Relaxed surfaces of Ta4Re2Mo2O23 (R32)

Miller indices refer to the conventional cell with roughly a = 5.4 Å, c = 52.1 Å. A slab's termination, or an adsorbate's site, needn't be the most stable one. Unless it was free, the lattice is the bulk crystal's, which may come from another functional.

A (0001) slab (2 Mo, 23 O, 2 Re and 4 Ta atoms), relaxed in r2SCAN+rVV10:
31
Lattice="5.314 0 0 -2.657 4.6021 0 0 0 32.9809" pbc="T T F"
O 0 0 7.519
Mo 0 0 9.196
O 3.659 0.33 9.808
O 1.113 1.269 9.808
O 3.199 3.003 9.808
Ta 2.657 1.534 11.11
O -1.098 2.008 12.107
O 1.467 2.647 12.107
O -0.369 4.549 12.107
Re 0 3.068 13.259
O 0.363 1.58 14.226
O -1.47 3.497 14.226
O 1.107 4.127 14.226
Ta 0 0 15.477
O 1.571 0.347 16.49
O 4.228 1.187 16.49
O 2.172 3.068 16.49
Ta 2.657 1.534 17.504
O 1.107 2.009 18.755
O -1.47 2.639 18.755
O 0.363 4.556 18.755
Re 0 3.068 19.722
O -0.369 1.587 20.874
O 1.467 3.489 20.874
O -1.098 4.128 20.874
Ta 0 0 21.871
O 3.77 0.265 23.173
O 1.002 1.204 23.173
O 3.199 3.133 23.173
Mo 2.657 1.534 23.785
O 2.657 1.534 25.462

A (0001) slab (4 Mo, 46 O, 4 Re and 8 Ta atoms), relaxed in r2SCAN+rVV10 with the first 34 atoms held:
62
Lattice="5.314 0 0 -2.657 4.6021 0 0 0 50.7396" pbc="T T F"
O 1.571 0.347 16.49
O 4.228 1.187 16.49
O 2.172 3.068 16.49
Ta 2.657 1.534 17.504
O 1.109 2.012 18.756
O -1.469 2.635 18.756
O 0.36 4.557 18.756
Re 0 3.068 19.723
O -0.36 1.59 20.878
O 1.46 3.496 20.878
O -1.1 4.119 20.878
Ta 0 0 21.87
O 3.802 0.328 23.185
O 1.04 1.145 23.185
O 3.129 3.128 23.185
Mo 2.657 1.534 23.834
O 0 3.068 25.209
O 2.657 1.534 25.531
Mo 0 3.068 26.906
O 0.472 1.474 27.555
O -1.617 3.457 27.555
O 1.145 4.274 27.555
Ta 0 0 28.869
O 1.557 0.483 29.862
O 4.117 1.106 29.862
O 2.297 3.012 29.862
Re 2.657 1.534 31.017
O 3.017 0.045 31.984
O 1.188 1.967 31.984
O 3.766 2.59 31.984
Ta 0 3.068 33.236
O -0.485 1.534 34.249
O 1.571 3.415 34.249
O -1.086 4.255 34.249
O 0 0 7.519
Mo 0 0 9.196
O 3.659 0.33 9.808
O 1.113 1.269 9.808
O 3.199 3.003 9.808
Ta 2.657 1.534 11.11
O -1.098 2.008 12.107
O 1.467 2.647 12.107
O -0.369 4.549 12.107
Re 0 3.068 13.259
O 0.363 1.58 14.226
O -1.47 3.497 14.226
O 1.107 4.127 14.226
Ta 0 0 15.477
Ta 0 0 35.263
O 3.764 0.475 36.514
O 1.187 1.105 36.514
O 3.02 3.022 36.514
Re 2.657 1.534 37.481
O 2.288 0.053 38.632
O 4.124 1.955 38.632
O 1.559 2.594 38.632
Ta 0 3.068 39.63
O 0.542 1.599 40.931
O -1.544 3.334 40.931
O 1.002 4.272 40.931
Mo 0 0 41.544
O 0 0 43.221
